Relaxed structures from a DFT study of Ge on Ga's site next to interstitial H in GaN (P63mc)

They can include metastable forms and reference structures, such as a clean host or a free molecule. Learned potentials proposed many of the starting structures, and made any amorphous part.

A periodic cell (Ga77GeHN78, charge +2), relaxed in HSE06:
157
Lattice="11.1469 -2.7582 5.178 -1.5924 -8.2745 10.356 6.3697 -5.5163 -10.356" pbc="T T T"
N 7.971 -6.429 -8.388
Ga 6.374 -7.353 -7.768
N 6.362 -7.362 -5.82
N 9.557 -7.364 -5.825
N 12.751 -7.361 -5.819
N 4.769 -4.599 -5.819
Ga 6.371 -9.198 -5.183
Ga 7.959 -6.456 -5.204
Ga 11.144 -6.453 -5.2
Ga 4.775 -6.437 -5.18
N 7.953 -6.473 -3.253
N 11.154 -6.47 -3.251
N 6.361 -9.214 -3.229
N 9.549 -9.201 -3.228
N 12.738 -9.201 -3.217
N 15.925 -9.187 -3.229
N 4.776 -6.437 -3.228
N 3.172 -3.674 -3.228
N 6.336 -3.665 -3.249
Ga 7.868 -4.653 -2.688
Ga 4.772 -10.088 -2.578
Ga 7.961 -10.117 -2.587
Ga 11.14 -10.114 -2.584
Ga 14.332 -10.115 -2.586
Ga 6.356 -7.373 -2.593
Ga 9.553 -7.368 -2.598
Ga 12.748 -7.372 -2.585
Ga 15.925 -7.354 -2.583
Ga 4.755 -4.599 -2.594
N 7.923 -4.62 -0.699
N 11.185 -4.619 -0.697
N 6.369 -12.871 -0.63
N 4.78 -10.112 -0.635
N 7.963 -10.114 -0.635
N 11.146 -10.116 -0.632
N 14.332 -10.116 -0.637
N 3.187 -7.353 -0.642
N 6.372 -7.356 -0.64
N 9.555 -7.353 -0.644
N 12.736 -7.354 -0.637
N 4.777 -4.595 -0.642
N 3.188 -1.835 -0.635
Ga 11.142 -11.952 -0.001
Ga 4.809 -11.931 0.025
Ga 7.969 -11.948 0.007
Ga 14.331 -11.949 -0.004
Ga 3.19 -9.184 0.002
Ga 6.379 -9.19 0.003
Ga 9.554 -9.197 -0.001
Ga 12.739 -9.196 -0.005
Ga 4.778 -6.434 -0.005
Ga 7.965 -6.446 -0.009
Ga 11.143 -6.446 -0.007
Ga 14.327 -6.435 -0.002
Ga 3.184 -3.677 -0.005
Ga 6.361 -3.676 -0.01
Ga 1.608 -0.915 0.024
H 9.555 -3.57 1.203
N 3.193 -9.189 1.948
N 12.737 -9.19 1.946
N 1.597 -6.433 1.95
N 4.781 -6.433 1.947
N 7.97 -6.416 1.944
N 11.137 -6.415 1.947
N 3.186 -3.676 1.946
N 6.376 -3.68 1.944
N 9.576 -14.709 1.955
N 4.779 -11.953 1.959
N 7.966 -11.951 1.962
N 11.149 -11.963 1.955
N 14.332 -11.951 1.95
N 6.379 -9.191 1.955
N 9.554 -9.188 1.955
N 9.554 -3.601 2.209
Ga 6.377 -12.868 2.603
Ga 9.553 -12.87 2.598
Ga 12.744 -12.843 2.592
Ga 4.781 -10.104 2.585
Ga 7.966 -10.113 2.596
Ga 11.149 -10.109 2.578
Ga 14.329 -10.104 2.586
Ga 3.189 -7.35 2.587
Ga 6.368 -7.352 2.582
Ga 9.553 -7.351 2.589
Ga 12.735 -7.357 2.586
Ga 1.597 -4.595 2.589
Ga 4.766 -4.6 2.585
Ga 6.362 -1.856 2.597
Ga 3.193 -1.844 2.583
Ga 7.893 -4.629 2.65
Ga 11.216 -4.628 2.653
N 14.335 -15.609 4.52
N 12.748 -12.872 4.533
N 1.59 -10.111 4.54
N 4.771 -10.108 4.532
N 11.155 -10.107 4.528
N 3.182 -7.352 4.54
N 12.738 -7.351 4.537
N 6.371 -7.346 4.534
N 9.555 -7.343 4.538
N 1.591 -4.599 4.541
N 4.779 -4.595 4.537
N 6.371 -12.869 4.565
N 9.554 -12.871 4.563
N 7.963 -10.115 4.564
N 7.957 -4.599 4.572
N 11.159 -4.595 4.575
Ga 12.713 -14.689 5.196
Ga 7.962 -11.952 5.187
Ga 4.759 -11.943 5.156
Ga 11.16 -11.937 5.155
Ga 3.182 -9.188 5.175
Ga 6.355 -9.182 5.154
Ga 9.57 -9.183 5.154
Ga 12.745 -9.19 5.174
Ga 1.594 -6.434 5.174
Ga 4.774 -6.433 5.175
Ga 7.96 -6.448 5.195
Ga 11.151 -6.446 5.193
Ga 3.183 -3.685 5.175
Ga 6.358 -3.681 5.198
Ga 9.556 -3.698 5.196
N 12.742 -14.71 7.129
N 11.18 -11.941 7.105
N 3.18 -9.19 7.129
N 6.345 -9.173 7.109
N 9.579 -9.175 7.108
N 1.571 -6.439 7.129
N 4.767 -6.432 7.13
N 7.962 -6.44 7.143
N 11.15 -6.432 7.138
N 7.961 -11.957 7.228
Ga 9.646 -12.925 7.671
Ga 7.962 -10.018 7.666
Ga 12.762 -12.868 7.767
Ga 1.601 -10.115 7.767
Ga 4.768 -10.108 7.759
Ga 11.158 -10.107 7.759
Ga 0.013 -7.37 7.784
Ga 3.178 -7.352 7.766
Ga 6.356 -7.339 7.769
Ga 9.563 -7.342 7.772
Ga 7.961 -11.971 9.582
N 4.785 -10.113 9.721
N 7.962 -10.088 9.663
N 11.139 -10.115 9.721
N 3.183 -7.355 9.719
N 6.369 -7.364 9.73
N 9.551 -7.368 9.73
Ga 11.154 -11.949 10.35
Ga 6.37 -9.2 10.331
Ga 9.555 -9.202 10.334
Ga 3.186 -9.189 10.354
N 11.14 -11.952 12.305
N 6.434 -9.228 12.33
N 9.492 -9.229 12.333
Ge 7.963 -10.041 13.019

A periodic cell (Ga77GeHN78), relaxed in HSE06:
157
Lattice="11.1469 -2.7582 5.178 -1.5924 -8.2745 10.356 6.3697 -5.5163 -10.356" pbc="T T T"
H 6.369 -5.437 -9.678
N 7.99 -6.449 -8.371
Ga 6.368 -7.35 -7.767
N 6.367 -7.36 -5.808
N 9.557 -7.357 -5.803
N 12.733 -7.355 -5.818
N 4.779 -4.594 -5.812
Ga 6.366 -9.199 -5.172
Ga 4.775 -6.439 -5.177
Ga 7.959 -6.441 -5.179
Ga 11.144 -6.436 -5.176
N 6.357 -9.209 -3.211
N 9.553 -9.194 -3.225
N 12.734 -9.195 -3.223
N 15.892 -9.207 -3.192
N 4.776 -6.439 -3.222
N 7.955 -6.442 -3.225
N 11.148 -6.436 -3.224
N 3.184 -3.676 -3.223
N 6.365 -3.68 -3.225
Ga 4.777 -10.153 -2.566
Ga 7.964 -10.113 -2.591
Ga 11.144 -10.113 -2.589
Ga 14.316 -10.123 -2.574
Ga 6.364 -7.365 -2.586
Ga 9.553 -7.356 -2.593
Ga 12.741 -7.358 -2.591
Ga 15.918 -7.362 -2.58
Ga 4.774 -4.6 -2.587
Ga 7.956 -4.602 -2.592
N 6.409 -12.813 -0.693
N 4.778 -10.26 -0.584
N 7.972 -10.101 -0.638
N 11.147 -10.112 -0.635
N 14.327 -10.122 -0.619
N 3.199 -7.391 -0.632
N 6.358 -7.386 -0.632
N 9.553 -7.353 -0.641
N 12.744 -7.358 -0.638
N 4.772 -4.602 -0.634
N 7.954 -4.607 -0.64
N 11.146 -4.598 -0.641
N 3.162 -1.824 -0.628
Ga 11.151 -11.951 -0.002
Ga 14.336 -11.961 0.01
Ga 7.991 -11.93 -0.008
Ga 6.361 -9.232 0.009
Ga 9.56 -9.186 0
Ga 12.74 -9.196 0.005
Ga 4.776 -6.444 0.001
Ga 7.954 -6.448 -0.001
Ga 11.148 -6.44 -0.009
Ga 14.331 -6.434 0.003
Ga 3.179 -3.67 0
Ga 6.366 -3.682 -0.001
Ga 9.548 -3.685 -0.011
Ga 1.537 -0.895 0.017
Ge 4.777 -12.16 0.067
N 7.957 -11.951 1.947
N 1.592 -6.432 1.95
N 11.15 -6.448 1.938
N 9.555 -3.676 1.94
N 9.557 -14.71 1.953
N 11.144 -11.951 1.951
N 14.342 -11.97 1.97
N 4.776 -11.883 1.971
N 3.178 -9.184 1.955
N 6.376 -9.182 1.958
N 9.554 -9.195 1.953
N 12.743 -9.202 1.958
N 4.78 -6.436 1.953
N 7.966 -6.43 1.952
N 3.19 -3.682 1.954
N 6.373 -3.679 1.953
Ga 6.374 -12.879 2.597
Ga 9.552 -12.873 2.586
Ga 12.734 -12.873 2.586
Ga 4.777 -10.064 2.609
Ga 7.962 -10.112 2.592
Ga 11.146 -10.113 2.589
Ga 14.336 -10.126 2.592
Ga 9.556 -7.355 2.586
Ga 12.741 -7.36 2.588
Ga 3.183 -7.346 2.585
Ga 6.377 -7.344 2.59
Ga 1.591 -4.59 2.583
Ga 4.781 -4.598 2.589
Ga 7.97 -4.591 2.596
Ga 11.147 -4.608 2.568
Ga 3.198 -1.848 2.6
Ga 6.368 -1.84 2.583
N 14.294 -15.57 4.483
N 6.363 -12.87 4.544
N 9.55 -12.871 4.54
N 12.727 -12.86 4.539
N 1.594 -10.114 4.539
N 7.959 -10.115 4.543
N 11.146 -10.111 4.542
N 3.19 -7.353 4.538
N 9.551 -7.362 4.539
N 12.749 -7.374 4.54
N 6.378 -7.347 4.543
N 1.592 -4.591 4.538
N 4.784 -4.595 4.542
N 7.986 -4.577 4.548
N 11.149 -4.646 4.499
N 4.777 -10.101 4.555
Ga 12.71 -14.689 5.168
Ga 7.958 -11.953 5.178
Ga 14.34 -11.993 5.185
Ga 4.775 -11.945 5.181
Ga 11.139 -11.945 5.176
Ga 3.18 -9.188 5.183
Ga 6.373 -9.185 5.183
Ga 9.552 -9.194 5.177
Ga 12.75 -9.21 5.175
Ga 11.151 -6.454 5.165
Ga 1.599 -6.43 5.163
Ga 4.782 -6.433 5.177
Ga 7.972 -6.42 5.177
Ga 3.189 -3.68 5.178
Ga 6.382 -3.678 5.179
Ga 9.611 -3.652 5.196
N 12.742 -14.709 7.123
N 7.957 -11.956 7.13
N 11.145 -11.953 7.129
N 3.178 -9.194 7.134
N 6.366 -9.195 7.133
N 9.552 -9.195 7.13
N 1.606 -6.429 7.111
N 4.779 -6.436 7.13
N 7.959 -6.439 7.13
N 11.146 -6.432 7.123
Ga 0.012 -7.346 7.718
Ga 9.553 -12.872 7.764
Ga 12.738 -12.87 7.766
Ga 1.584 -10.11 7.777
Ga 4.771 -10.115 7.765
Ga 7.959 -10.115 7.762
Ga 11.147 -10.112 7.76
Ga 3.188 -7.355 7.762
Ga 6.371 -7.355 7.765
Ga 9.555 -7.351 7.76
N 4.766 -10.117 9.716
N 7.955 -10.117 9.713
N 11.151 -10.113 9.712
N 3.192 -7.355 9.716
N 6.372 -7.353 9.719
N 9.555 -7.356 9.714
Ga 11.147 -11.953 10.346
Ga 6.358 -9.194 10.341
Ga 9.552 -9.196 10.334
Ga 3.171 -9.196 10.355
N 11.147 -11.951 12.297
N 6.356 -9.188 12.289
N 9.555 -9.204 12.282
Ga 7.951 -10.104 12.895

A periodic cell (Ga77GeHN78, charge +2), relaxed in DD-r2SCAN (18.4% exact exchange):
157
Lattice="11.0986 -2.7462 5.1569 -1.5855 -8.2385 10.3138 6.342 -5.4924 -10.3138" pbc="T T T"
N 7.936 -6.401 -8.352
Ga 6.346 -7.321 -7.734
N 6.334 -7.33 -5.795
N 9.516 -7.332 -5.799
N 12.695 -7.329 -5.794
N 4.748 -4.579 -5.793
Ga 6.343 -9.158 -5.16
Ga 4.754 -6.409 -5.157
Ga 7.925 -6.428 -5.18
Ga 11.096 -6.425 -5.176
N 6.333 -9.174 -3.214
N 9.508 -9.162 -3.213
N 12.682 -9.162 -3.202
N 15.855 -9.147 -3.214
N 4.755 -6.409 -3.213
N 7.918 -6.445 -3.237
N 11.105 -6.442 -3.236
N 3.158 -3.658 -3.213
N 6.308 -3.649 -3.234
Ga 7.834 -4.633 -2.674
Ga 7.926 -10.073 -2.574
Ga 11.092 -10.071 -2.571
Ga 14.27 -10.071 -2.573
Ga 4.752 -10.044 -2.566
Ga 6.329 -7.341 -2.58
Ga 9.511 -7.337 -2.585
Ga 12.692 -7.34 -2.572
Ga 15.855 -7.323 -2.57
Ga 4.734 -4.579 -2.581
N 7.888 -4.6 -0.694
N 11.136 -4.6 -0.691
N 6.34 -12.815 -0.626
N 4.759 -10.069 -0.631
N 7.928 -10.071 -0.631
N 11.097 -10.072 -0.628
N 14.27 -10.072 -0.633
N 3.173 -7.321 -0.637
N 6.344 -7.324 -0.636
N 9.513 -7.321 -0.639
N 12.681 -7.322 -0.632
N 4.756 -4.575 -0.637
N 3.173 -1.827 -0.631
Ga 4.787 -11.88 0.027
Ga 7.934 -11.896 0.009
Ga 11.093 -11.9 0.001
Ga 14.269 -11.897 -0.001
Ga 6.35 -9.15 0.005
Ga 9.512 -9.157 0.002
Ga 12.684 -9.156 -0.002
Ga 3.175 -9.144 0.004
Ga 4.757 -6.407 -0.003
Ga 7.929 -6.418 -0.007
Ga 11.094 -6.418 -0.004
Ga 14.265 -6.407 0.001
Ga 3.169 -3.661 -0.003
Ga 6.332 -3.66 -0.008
Ga 1.6 -0.912 0.026
H 9.518 -3.556 1.196
N 9.534 -14.645 1.949
N 11.1 -11.912 1.949
N 14.269 -11.9 1.945
N 6.351 -9.152 1.949
N 12.681 -9.151 1.94
N 3.179 -9.15 1.942
N 9.512 -9.149 1.949
N 1.59 -6.405 1.944
N 4.76 -6.405 1.941
N 7.935 -6.389 1.938
N 11.088 -6.388 1.941
N 3.172 -3.66 1.94
N 6.348 -3.663 1.938
N 4.758 -11.901 1.953
N 7.931 -11.9 1.956
N 9.513 -3.586 2.199
Ga 6.349 -12.812 2.595
Ga 9.511 -12.814 2.59
Ga 12.688 -12.787 2.584
Ga 4.76 -10.061 2.577
Ga 7.931 -10.07 2.588
Ga 11.1 -10.066 2.57
Ga 14.266 -10.06 2.578
Ga 3.175 -7.318 2.578
Ga 6.34 -7.321 2.574
Ga 9.511 -7.319 2.581
Ga 12.679 -7.326 2.577
Ga 1.59 -4.575 2.581
Ga 4.745 -4.58 2.577
Ga 7.859 -4.609 2.64
Ga 11.167 -4.608 2.643
Ga 3.179 -1.836 2.575
Ga 6.334 -1.848 2.588
N 14.272 -15.542 4.503
N 6.343 -12.813 4.549
N 9.512 -12.815 4.546
N 12.692 -12.817 4.517
N 1.583 -10.067 4.523
N 4.75 -10.064 4.516
N 7.929 -10.072 4.547
N 11.106 -10.064 4.512
N 3.168 -7.32 4.523
N 6.343 -7.314 4.517
N 9.513 -7.312 4.521
N 12.682 -7.319 4.52
N 1.584 -4.579 4.524
N 4.758 -4.575 4.52
N 7.922 -4.579 4.554
N 11.11 -4.575 4.557
Ga 4.738 -11.891 5.137
Ga 11.111 -11.886 5.137
Ga 6.327 -9.143 5.136
Ga 9.528 -9.143 5.136
Ga 12.658 -14.626 5.177
Ga 7.927 -11.901 5.17
Ga 3.168 -9.148 5.156
Ga 12.69 -9.15 5.155
Ga 1.587 -6.406 5.155
Ga 4.753 -6.405 5.157
Ga 7.925 -6.419 5.175
Ga 11.102 -6.418 5.174
Ga 3.169 -3.669 5.157
Ga 6.33 -3.666 5.178
Ga 9.514 -3.682 5.177
N 12.686 -14.646 7.102
N 11.131 -11.889 7.079
N 3.165 -9.15 7.102
N 6.317 -9.134 7.082
N 9.537 -9.135 7.082
N 1.564 -6.411 7.102
N 4.746 -6.404 7.103
N 7.927 -6.413 7.115
N 11.101 -6.404 7.111
N 7.926 -11.905 7.201
Ga 9.604 -12.869 7.643
Ga 7.927 -9.975 7.638
Ga 12.706 -12.812 7.738
Ga 1.593 -10.071 7.738
Ga 4.746 -10.063 7.73
Ga 11.11 -10.063 7.73
Ga 3.163 -7.32 7.736
Ga 6.328 -7.307 7.74
Ga 9.521 -7.311 7.743
Ga 0.012 -7.337 7.754
Ga 7.925 -11.919 9.548
N 7.927 -10.044 9.627
N 4.764 -10.07 9.684
N 11.09 -10.071 9.684
N 3.169 -7.323 9.682
N 6.341 -7.332 9.692
N 9.509 -7.336 9.693
Ga 11.105 -11.897 10.31
Ga 6.342 -9.16 10.292
Ga 9.513 -9.161 10.295
Ga 3.171 -9.149 10.314
N 11.091 -11.9 12.256
N 6.405 -9.188 12.281
N 9.451 -9.189 12.285
Ge 7.928 -9.998 12.967

A periodic cell (Ga77GeHN78), relaxed in DD-r2SCAN (18.4% exact exchange):
157
Lattice="11.0986 -2.7462 5.1569 -1.5855 -8.2385 10.3138 6.342 -5.4924 -10.3138" pbc="T T T"
H 6.341 -5.412 -9.65
N 7.956 -6.42 -8.336
Ga 6.34 -7.318 -7.733
N 6.339 -7.327 -5.783
N 9.516 -7.324 -5.779
N 12.678 -7.322 -5.794
N 4.758 -4.573 -5.786
Ga 4.754 -6.41 -5.154
Ga 7.925 -6.412 -5.157
Ga 11.095 -6.407 -5.154
Ga 6.338 -9.158 -5.15
N 6.33 -9.168 -3.197
N 9.512 -9.153 -3.212
N 12.679 -9.154 -3.209
N 15.824 -9.166 -3.178
N 4.755 -6.41 -3.208
N 7.921 -6.413 -3.211
N 11.1 -6.407 -3.21
N 3.17 -3.659 -3.209
N 6.338 -3.662 -3.211
Ga 4.757 -10.108 -2.554
Ga 7.93 -10.068 -2.579
Ga 11.096 -10.068 -2.578
Ga 14.254 -10.078 -2.563
Ga 6.337 -7.332 -2.575
Ga 9.512 -7.323 -2.581
Ga 12.686 -7.325 -2.579
Ga 15.848 -7.328 -2.567
Ga 4.753 -4.578 -2.575
Ga 7.922 -4.581 -2.58
N 6.383 -12.756 -0.691
N 4.758 -10.214 -0.581
N 7.938 -10.056 -0.635
N 11.099 -10.067 -0.632
N 14.265 -10.077 -0.616
N 3.185 -7.358 -0.629
N 6.331 -7.353 -0.628
N 9.512 -7.32 -0.637
N 12.689 -7.325 -0.635
N 4.752 -4.581 -0.631
N 7.919 -4.586 -0.637
N 11.098 -4.577 -0.638
N 3.148 -1.815 -0.624
Ga 7.957 -11.877 -0.007
Ga 11.104 -11.898 -0.001
Ga 14.274 -11.908 0.012
Ga 6.334 -9.191 0.01
Ga 12.685 -9.155 0.006
Ga 9.519 -9.145 0.001
Ga 4.756 -6.415 0.003
Ga 7.92 -6.418 0
Ga 11.1 -6.411 -0.008
Ga 14.269 -6.405 0.005
Ga 3.166 -3.652 0.001
Ga 6.338 -3.665 0.001
Ga 9.507 -3.668 -0.01
Ga 1.53 -0.89 0.018
Ge 4.757 -12.107 0.067
N 9.516 -14.645 1.945
N 7.923 -11.898 1.939
N 11.096 -11.898 1.944
N 9.513 -9.154 1.946
N 3.165 -9.144 1.948
N 1.585 -6.403 1.943
N 4.76 -6.407 1.946
N 7.932 -6.401 1.945
N 11.102 -6.42 1.93
N 3.176 -3.664 1.947
N 6.346 -3.662 1.946
N 9.513 -3.66 1.933
N 14.28 -11.917 1.963
N 4.756 -11.831 1.964
N 12.688 -9.161 1.951
N 6.348 -9.142 1.951
Ga 6.347 -12.822 2.589
Ga 9.511 -12.816 2.577
Ga 12.678 -12.816 2.577
Ga 7.928 -10.067 2.582
Ga 11.098 -10.068 2.58
Ga 14.274 -10.081 2.583
Ga 4.756 -10.02 2.599
Ga 3.17 -7.314 2.576
Ga 6.35 -7.312 2.58
Ga 9.515 -7.322 2.577
Ga 12.686 -7.327 2.579
Ga 1.584 -4.569 2.574
Ga 4.76 -4.577 2.579
Ga 7.936 -4.57 2.587
Ga 11.099 -4.587 2.558
Ga 3.185 -1.838 2.59
Ga 6.341 -1.831 2.573
N 14.23 -15.5 4.464
N 6.336 -12.813 4.527
N 9.508 -12.814 4.522
N 12.671 -12.803 4.521
N 1.587 -10.069 4.521
N 4.757 -10.057 4.537
N 7.925 -10.07 4.526
N 11.097 -10.066 4.524
N 3.177 -7.32 4.52
N 6.35 -7.313 4.525
N 9.509 -7.329 4.521
N 12.694 -7.341 4.522
N 1.586 -4.57 4.52
N 4.764 -4.574 4.525
N 7.952 -4.555 4.531
N 11.101 -4.626 4.48
Ga 12.655 -14.624 5.149
Ga 1.592 -6.401 5.143
Ga 11.103 -6.425 5.145
Ga 4.755 -11.892 5.162
Ga 7.924 -11.899 5.158
Ga 11.09 -11.892 5.156
Ga 14.278 -11.94 5.165
Ga 9.511 -9.153 5.157
Ga 12.695 -9.169 5.155
Ga 3.166 -9.148 5.163
Ga 6.346 -9.144 5.163
Ga 4.762 -6.404 5.157
Ga 7.938 -6.39 5.157
Ga 3.175 -3.663 5.159
Ga 6.355 -3.661 5.159
Ga 9.57 -3.635 5.175
N 12.687 -14.644 7.095
N 7.923 -11.903 7.101
N 11.096 -11.9 7.1
N 3.164 -9.153 7.105
N 6.338 -9.154 7.105
N 9.511 -9.153 7.101
N 1.599 -6.4 7.083
N 4.759 -6.407 7.102
N 7.925 -6.409 7.102
N 11.098 -6.403 7.094
Ga 9.511 -12.815 7.733
Ga 12.683 -12.813 7.736
Ga 1.577 -10.065 7.747
Ga 4.75 -10.07 7.734
Ga 7.924 -10.07 7.731
Ga 11.099 -10.067 7.729
Ga 0.012 -7.313 7.687
Ga 3.174 -7.322 7.731
Ga 6.344 -7.322 7.735
Ga 9.514 -7.318 7.73
N 4.745 -10.072 9.677
N 7.92 -10.072 9.674
N 11.103 -10.068 9.673
N 3.179 -7.322 9.677
N 6.345 -7.32 9.68
N 9.514 -7.323 9.675
Ga 11.098 -11.9 10.305
Ga 3.157 -9.155 10.314
Ga 6.33 -9.153 10.3
Ga 9.511 -9.155 10.292
N 11.099 -11.898 12.247
N 9.514 -9.163 12.232
N 6.329 -9.147 12.239
Ga 7.916 -10.06 12.843

A periodic cell (Ga77GeHN78, charge +2), relaxed in r2SCAN:
157
Lattice="11.1433 -2.7573 5.1844 -1.5919 -8.2718 10.3687 6.3676 -5.5145 -10.3687" pbc="T T T"
N 7.968 -6.427 -8.398
Ga 6.371 -7.35 -7.775
N 6.359 -7.359 -5.827
N 9.554 -7.361 -5.831
N 12.746 -7.359 -5.825
N 4.767 -4.597 -5.825
Ga 6.369 -9.195 -5.186
Ga 7.956 -6.453 -5.207
Ga 11.14 -6.45 -5.202
Ga 4.774 -6.435 -5.183
N 7.951 -6.471 -3.255
N 11.15 -6.468 -3.254
N 6.334 -3.664 -3.252
N 6.359 -9.21 -3.232
N 9.546 -9.198 -3.231
N 12.733 -9.198 -3.22
N 15.919 -9.184 -3.232
N 4.775 -6.435 -3.231
N 3.171 -3.673 -3.231
Ga 7.869 -4.649 -2.687
Ga 4.771 -10.083 -2.578
Ga 7.958 -10.114 -2.586
Ga 11.136 -10.111 -2.584
Ga 14.327 -10.111 -2.586
Ga 6.354 -7.369 -2.593
Ga 9.549 -7.366 -2.597
Ga 12.743 -7.369 -2.585
Ga 15.919 -7.352 -2.584
Ga 4.754 -4.598 -2.594
N 7.919 -4.62 -0.697
N 11.182 -4.619 -0.695
N 6.367 -12.867 -0.63
N 4.778 -10.108 -0.635
N 7.96 -10.111 -0.635
N 11.142 -10.112 -0.632
N 14.327 -10.112 -0.637
N 3.186 -7.351 -0.641
N 6.369 -7.353 -0.64
N 9.551 -7.351 -0.643
N 12.732 -7.352 -0.637
N 4.775 -4.593 -0.642
N 3.186 -1.834 -0.635
Ga 4.807 -11.927 0.027
Ga 7.966 -11.944 0.009
Ga 11.138 -11.948 0.001
Ga 14.326 -11.945 -0.001
Ga 3.188 -9.181 0.005
Ga 6.376 -9.187 0.006
Ga 9.551 -9.194 0.003
Ga 12.735 -9.193 -0.001
Ga 4.776 -6.433 -0.002
Ga 7.962 -6.445 -0.005
Ga 11.139 -6.445 -0.003
Ga 14.323 -6.433 0.001
Ga 3.182 -3.676 -0.001
Ga 6.357 -3.674 -0.006
Ga 1.607 -0.916 0.027
H 9.555 -3.576 1.204
N 12.733 -9.188 1.95
N 7.966 -6.415 1.948
N 3.185 -3.675 1.949
N 6.373 -3.678 1.947
N 9.572 -14.705 1.958
N 11.145 -11.959 1.958
N 4.777 -11.949 1.962
N 7.963 -11.948 1.964
N 14.327 -11.947 1.954
N 3.191 -9.187 1.952
N 6.376 -9.189 1.958
N 9.55 -9.186 1.958
N 1.596 -6.431 1.953
N 4.779 -6.431 1.95
N 11.133 -6.415 1.95
N 9.551 -3.605 2.214
Ga 6.375 -12.864 2.608
Ga 9.55 -12.866 2.603
Ga 12.739 -12.838 2.599
Ga 4.779 -10.102 2.591
Ga 7.963 -10.11 2.602
Ga 11.145 -10.106 2.585
Ga 14.324 -10.1 2.593
Ga 6.365 -7.351 2.589
Ga 12.731 -7.355 2.592
Ga 3.187 -7.348 2.593
Ga 9.55 -7.349 2.596
Ga 1.596 -4.594 2.596
Ga 4.764 -4.599 2.592
Ga 6.358 -1.856 2.604
Ga 3.191 -1.843 2.59
Ga 7.888 -4.629 2.656
Ga 11.214 -4.628 2.659
N 14.33 -15.604 4.528
N 12.743 -12.868 4.54
N 1.59 -10.108 4.546
N 4.769 -10.105 4.538
N 11.151 -10.104 4.535
N 3.181 -7.35 4.547
N 6.368 -7.344 4.54
N 9.552 -7.342 4.544
N 12.733 -7.349 4.544
N 1.59 -4.598 4.547
N 4.777 -4.594 4.544
N 6.368 -12.865 4.57
N 9.551 -12.867 4.567
N 7.96 -10.112 4.568
N 7.953 -4.598 4.579
N 11.155 -4.594 4.581
Ga 12.708 -14.684 5.206
Ga 4.758 -11.94 5.165
Ga 7.959 -11.949 5.195
Ga 11.155 -11.934 5.165
Ga 3.181 -9.186 5.184
Ga 6.353 -9.18 5.164
Ga 9.566 -9.181 5.164
Ga 12.741 -9.187 5.184
Ga 1.593 -6.431 5.184
Ga 4.772 -6.431 5.185
Ga 7.957 -6.446 5.204
Ga 11.147 -6.444 5.203
Ga 3.182 -3.683 5.185
Ga 6.355 -3.68 5.207
Ga 9.552 -3.698 5.205
N 12.737 -14.706 7.139
N 11.175 -11.937 7.116
N 3.179 -9.187 7.139
N 6.343 -9.171 7.119
N 9.575 -9.173 7.118
N 1.571 -6.437 7.139
N 4.765 -6.43 7.14
N 11.146 -6.431 7.148
N 7.958 -11.953 7.229
N 7.959 -6.438 7.152
Ga 9.639 -12.918 7.685
Ga 7.959 -10.019 7.679
Ga 12.757 -12.864 7.78
Ga 1.601 -10.112 7.78
Ga 4.766 -10.104 7.771
Ga 11.154 -10.104 7.772
Ga 0.013 -7.367 7.797
Ga 3.177 -7.35 7.778
Ga 6.354 -7.337 7.782
Ga 9.559 -7.341 7.785
Ga 7.958 -11.966 9.619
N 4.783 -10.11 9.734
N 7.959 -10.082 9.677
N 11.135 -10.111 9.734
N 3.182 -7.353 9.732
N 6.366 -7.361 9.743
N 9.548 -7.365 9.743
Ga 6.366 -9.196 10.347
Ga 9.553 -9.197 10.35
Ga 11.151 -11.945 10.366
Ga 3.184 -9.186 10.37
N 11.137 -11.948 12.321
N 6.428 -9.223 12.344
N 9.492 -9.224 12.348
Ge 7.96 -10.037 13.036
